Relaxed structures: Fm-3m Pb(111) on P4/mmm MnPd(110)

4 cells of Pb(111) on 3 of MnPd(110), with [10-1] along [001]; the film is strained by +2.6% and −0.8% in the plane and −0.9% along its normal. The learned potential PET-MAD placed the film on the substrate, for up to three pairs of terminations. DFT then relaxed up to 6 Å on each side of the interface, with the rest of the substrate held and the rest of the film rigid, and the same atoms of each slab alone.

The interface (Mn18Pb20Pd18), relaxed in r2SCAN+rVV10:
56
Lattice="3.5995 0 0 0 12.0559 0 0 0 38.4" pbc="T T F"
Pd 1.8 0 7.297
Mn 0 2.009 7.297
Pd 1.8 4.019 7.297
Mn 0 6.028 7.297
Pd 1.8 8.037 7.297
Mn 0 10.047 7.297
Mn 0 0 9.306
Pd 1.8 2.009 9.306
Mn 0 4.019 9.306
Pd 1.8 6.028 9.306
Mn 0 8.037 9.306
Pd 1.8 10.047 9.306
Pd 1.8 0 11.316
Mn 0 2.009 11.316
Pd 1.8 4.019 11.316
Mn 0 6.028 11.316
Pd 1.8 8.037 11.316
Mn 0 10.047 11.316
Mn 0.001 -0.001 13.319
Pd 1.8 2.008 13.325
Mn 0 4.02 13.317
Pd 1.8 6.029 13.312
Mn 0.001 8.038 13.318
Pd 1.802 10.048 13.325
Pd 1.802 0 15.316
Pd 1.798 4.023 15.309
Mn 3.598 6.03 15.336
Pd 1.803 8.035 15.312
Mn 3.599 2.015 15.356
Mn 0.003 10.041 15.357
Mn 3.594 4.022 17.303
Pd 1.797 6.028 17.317
Mn 0.01 8.035 17.308
Mn 0.003 12.05 17.281
Pd 1.795 2.022 17.361
Pd 1.81 10.033 17.368
Pb 3.543 1.618 19.697
Pb 1.755 4.344 19.673
Pb 1.88 7.663 19.69
Pb 0.057 10.382 19.722
Pb 0.833 2.53 22.727
Pb 2.647 5.575 22.678
Pb 0.803 8.56 22.738
Pb 2.529 11.569 22.713
Pb 0.817 0.538 25.479
Pb 2.617 3.552 25.479
Pb 0.817 6.566 25.479
Pb 2.617 9.58 25.479
Pb 2.608 1.508 28.382
Pb 0.809 4.522 28.382
Pb 2.608 7.536 28.382
Pb 0.809 10.55 28.382
Pb 0.813 2.485 31.108
Pb 2.613 5.499 31.108
Pb 0.813 8.513 31.108
Pb 2.613 11.527 31.108

The strained slab of Fm-3m Pb(111) alone (Pb20), relaxed in r2SCAN+rVV10:
20
Lattice="3.5995 0 0 0 12.0559 0 0 0 25.6" pbc="T T F"
Pb 2.631 1.649 7.309
Pb 0.831 4.663 7.309
Pb 2.63 7.677 7.309
Pb 0.831 10.691 7.309
Pb 0.828 2.578 9.964
Pb 2.627 5.592 9.964
Pb 0.828 8.606 9.963
Pb 2.628 11.62 9.964
Pb 0.821 0.48 12.786
Pb 2.621 3.494 12.786
Pb 0.821 6.508 12.786
Pb 2.621 9.522 12.786
Pb 2.612 1.45 15.689
Pb 0.813 4.464 15.689
Pb 2.612 7.478 15.689
Pb 0.813 10.492 15.689
Pb 0.817 2.428 18.415
Pb 2.617 5.442 18.415
Pb 0.817 8.456 18.415
Pb 2.617 11.47 18.415
